Relaxed structures from a DFT study of the etch step (*N)2(*NH)SiF + HF(g) + NH3(g) → (*N)(*NH)SiF2 + *NH + NH3(g) (HF breaking the Si-N back bond (to *N), with NH3 as the proton's relay) on β-Si3N4(0001) with 6.0 OH and 6.0 NH per nm²

They can include metastable forms, forms that only their symmetry keeps from distorting, and reference structures, such as a clean host or a free molecule. Many lattices were held, and may come from another functional. Learned potentials proposed many of the starting structures, and made any amorphous part.

A slab (2 F, 39 H, 61 N, 8 O and 45 Si atoms), relaxed in r2SCAN+rVV10 with the first 60 atoms held:
155
Lattice="13.1581 0 0 -6.5791 11.3953 0 0 0 25" pbc="T T F"
H 10.907 0.976 6
H 6.859 1.361 6
H 1.971 1.461 6
H 4.328 4.775 6
H 0.28 5.159 6
H 8.55 5.26 6
H -2.251 8.573 6
H 6.859 8.958 6
H 1.971 9.058 6
H 4.546 1.866 6.36
H -0.657 2.727 6.36
H 9.269 3.005 6.359
H -2.033 5.664 6.36
H 5.922 6.525 6.36
H 2.689 6.803 6.359
H 4.546 9.463 6.36
H -0.657 10.323 6.36
H -3.89 10.602 6.359
N 8.772 0 7.197
Si 10.487 0.212 7.197
Si 7.731 1.379 7.197
Si 1.52 2.207 7.197
N -0.203 2.392 7.197
N 4.609 2.426 7.197
N 8.752 2.779 7.197
N 2.193 3.798 7.197
Si 3.908 4.011 7.197
Si 1.152 5.177 7.197
Si 8.099 6.006 7.197
N -1.97 6.225 7.197
N 6.376 6.191 7.197
N 2.173 6.577 7.197
N -4.386 7.597 7.197
Si -2.672 7.809 7.197
Si 7.731 8.975 7.197
Si 1.52 9.804 7.197
N -0.203 9.989 7.197
N 4.609 10.023 7.197
N -4.406 10.375 7.197
N 4.386 0 8.649
N 10.985 1.02 8.649
N 1.97 1.372 8.649
N 6.783 1.406 8.649
Si 5.059 1.591 8.649
Si -1.152 2.42 8.649
Si 9.251 3.586 8.649
N -2.193 3.799 8.649
N 4.406 4.818 8.649
N 0.203 5.205 8.649
N 8.549 5.171 8.649
Si -1.52 5.389 8.649
Si 5.427 6.218 8.649
Si 2.672 7.384 8.649
N 4.386 7.597 8.649
N -2.173 8.617 8.649
N 1.97 8.969 8.649
N 6.782 9.003 8.649
Si 5.059 9.188 8.649
Si -1.152 10.017 8.649
Si -3.908 11.183 8.649
Si 10.487 0.197 10.099
Si 7.741 1.389 10.095
Si 1.511 2.217 10.087
N -0.216 2.391 10.1
N 4.615 2.415 10.096
N 8.765 2.79 10.097
N 2.193 3.807 10.121
Si 3.915 4.001 10.097
Si 1.16 5.196 10.098
Si 8.086 6.006 10.098
N -1.965 6.203 10.101
N 6.358 6.194 10.1
N 2.189 6.592 10.1
N -4.383 7.594 10.116
Si -2.663 7.794 10.101
Si 7.739 8.982 10.099
Si 1.5 9.806 10.096
N -0.225 9.993 10.1
N 4.618 10.008 10.103
N -4.398 10.389 10.1
N 2.189 11.392 10.109
N 10.97 1.001 11.546
N 1.997 1.401 11.527
N 6.798 1.43 11.543
N 4.416 4.802 11.549
N 8.522 5.17 11.548
N 1.937 8.97 11.545
N 6.799 8.997 11.546
Si 5.08 1.586 11.553
Si -1.164 2.386 11.564
Si 9.246 3.598 11.563
N 0.217 5.229 11.551
Si -1.507 5.377 11.566
Si 5.417 6.216 11.564
Si 2.668 7.409 11.561
N -2.16 8.587 11.552
Si 5.086 9.198 11.575
Si -1.168 10 11.567
Si -3.913 11.197 11.562
N 4.387 0.002 11.661
N 10.969 3.787 11.665
N 4.386 7.607 11.67
N -0.131 2.366 12.932
N -4.445 10.345 12.937
Si 10.469 0.238 13.029
Si 7.731 1.355 13.007
Si 1.548 2.228 12.96
N 4.575 2.455 12.959
N 8.75 2.735 12.971
Si 3.899 4.029 13.012
Si 1.148 5.16 13.009
Si 8.114 6.014 13.015
N -2.014 6.235 12.975
N 6.406 6.214 12.977
N 2.183 6.528 12.962
Si -2.691 7.824 13.025
Si 7.734 8.961 13.017
Si 1.535 9.815 13.01
N -0.17 10.013 12.97
N 4.587 10.068 12.978
N 8.77 7.592 13.136
N 2.185 11.392 13.112
N 2.197 3.805 13.163
H 4.166 1.821 13.641
H 9.525 2.628 13.63
H -2.511 5.614 13.618
H 2.952 6.444 13.628
H 6.114 6.948 13.626
H -0.477 10.724 13.635
H 4.179 9.441 13.671
H -0.592 2.707 13.767
H -3.914 10.54 13.78
F 2.111 1.412 14.223
H 8.46 4.221 14.212
H 5.266 5.217 14.235
H -0.591 5.756 14.192
H 1.864 8.034 14.234
H -1.3 8.984 14.242
O 10.832 1.163 14.306
O 6.75 1.32 14.316
H 6.055 1.995 14.252
O 4.357 4.877 14.332
O 0.179 5.167 14.332
O 8.637 5.174 14.315
O -2.209 8.655 14.339
O 6.779 8.893 14.34
O 2.056 8.984 14.316
H 6.172 9.642 14.414
H 11.642 1.045 14.864
F -0.284 0.99 15.822
H 0.58 3.879 15.8
H 0.21 1.909 16.067
H 1.861 2.95 16.23
N 0.865 3.082 16.376
H 0.722 3.331 17.349

A slab (2 F, 36 H, 60 N, 8 O and 45 Si atoms), relaxed in r2SCAN+rVV10 with the first 60 atoms held:
151
Lattice="13.1581 0 0 -6.5791 11.3953 0 0 0 25" pbc="T T F"
H 10.907 0.976 6
H 6.859 1.361 6
H 1.971 1.461 6
H 4.328 4.775 6
H 0.28 5.159 6
H 8.55 5.26 6
H -2.251 8.573 6
H 6.859 8.958 6
H 1.971 9.058 6
H 4.546 1.866 6.36
H -0.657 2.727 6.36
H 9.269 3.005 6.359
H -2.033 5.664 6.36
H 5.922 6.525 6.36
H 2.689 6.803 6.359
H 4.546 9.463 6.36
H -0.657 10.323 6.36
H -3.89 10.602 6.359
N 8.772 0 7.197
Si 10.487 0.212 7.197
Si 7.731 1.379 7.197
Si 1.52 2.207 7.197
N -0.203 2.392 7.197
N 4.609 2.426 7.197
N 8.752 2.779 7.197
N 2.193 3.798 7.197
Si 3.908 4.011 7.197
Si 1.152 5.177 7.197
Si 8.099 6.006 7.197
N -1.97 6.225 7.197
N 6.376 6.191 7.197
N 2.173 6.577 7.197
N -4.386 7.597 7.197
Si -2.672 7.809 7.197
Si 7.731 8.975 7.197
Si 1.52 9.804 7.197
N -0.203 9.989 7.197
N 4.609 10.023 7.197
N -4.406 10.375 7.197
N 4.386 0 8.649
N 10.985 1.02 8.649
N 1.97 1.372 8.649
N 6.783 1.406 8.649
Si 5.059 1.591 8.649
Si -1.152 2.42 8.649
Si 9.251 3.586 8.649
N -2.193 3.799 8.649
N 4.406 4.818 8.649
N 0.203 5.205 8.649
N 8.549 5.171 8.649
Si -1.52 5.389 8.649
Si 5.427 6.218 8.649
Si 2.672 7.384 8.649
N 4.386 7.597 8.649
N -2.173 8.617 8.649
N 1.97 8.969 8.649
N 6.782 9.003 8.649
Si 5.059 9.188 8.649
Si -1.152 10.017 8.649
Si -3.908 11.183 8.649
N 8.776 0.011 10.113
Si 10.498 0.202 10.101
Si 7.741 1.397 10.096
Si 1.487 2.187 10.136
N -0.234 2.412 10.106
N 4.601 2.408 10.093
N 8.762 2.797 10.098
Si 3.909 3.997 10.106
Si 1.161 5.185 10.107
Si 8.08 6.005 10.097
N -1.959 6.213 10.095
N 6.356 6.195 10.096
N 2.192 6.585 10.098
N 8.774 7.586 10.122
Si -2.664 7.797 10.096
Si 7.74 8.971 10.095
Si 1.51 9.82 10.088
N -0.212 9.996 10.088
N 4.624 10.013 10.099
N -4.354 10.335 10.067
N 2.188 3.779 10.179
N 6.795 1.451 11.542
Si 5.078 1.588 11.548
N 8.503 5.177 11.548
Si 2.673 7.438 11.542
N -2.138 8.58 11.545
N 1.939 8.993 11.535
Si -3.854 11.114 11.523
N 10.994 1.008 11.552
N 1.853 1.224 11.556
Si -1.214 2.45 11.551
Si 9.222 3.616 11.561
N 10.938 3.833 11.642
N 4.412 4.802 11.559
N 0.228 5.246 11.563
Si -1.5 5.405 11.561
Si 5.415 6.217 11.56
N 4.394 7.61 11.644
N 6.815 9.04 11.555
Si 5.089 9.2 11.573
Si -1.144 9.991 11.552
N -2.163 11.391 11.62
N 4.519 2.421 12.945
N -4.278 10.256 12.926
Si 10.453 0.23 13.021
Si 1.027 1.374 13.039
Si 7.716 1.375 13.015
N -0.223 2.502 12.953
N 8.744 2.749 12.969
Si 3.942 4.036 13.043
Si 1.163 5.243 13.032
Si 8.115 6.021 13.016
N -2.01 6.241 12.974
N 6.418 6.242 12.958
N 2.176 6.617 12.962
Si -2.679 7.825 13.02
Si 7.762 8.961 13.021
Si 1.536 9.83 13.009
N -0.168 10.019 12.964
N 4.504 10.034 12.954
N 8.752 0.018 13.129
N -4.372 7.587 13.142
N 2.252 3.96 13.336
F 0.13 0.095 13.4
H 3.974 1.799 13.537
H -0.267 3.336 13.531
H 9.521 2.632 13.623
H -2.511 5.619 13.612
H 2.961 6.497 13.603
H 6.105 6.947 13.628
H 4.059 9.407 13.622
H -0.477 10.735 13.624
H -3.574 10.256 13.659
H 11.705 1.56 14.244
H 5.957 1.94 14.193
H 8.449 4.227 14.229
H 5.445 5.13 14.23
H -0.617 5.756 14.206
H 1.868 8.064 14.248
H -1.28 8.976 14.25
O 10.834 1.139 14.322
O 6.715 1.335 14.302
F 1.966 1.46 14.325
H 2.08 3.56 14.254
O 4.528 4.828 14.346
O 0.157 5.172 14.319
O 8.63 5.18 14.316
O -2.197 8.666 14.331
O 6.782 8.897 14.323
O 2.049 9.016 14.326
H 6.114 9.597 14.328
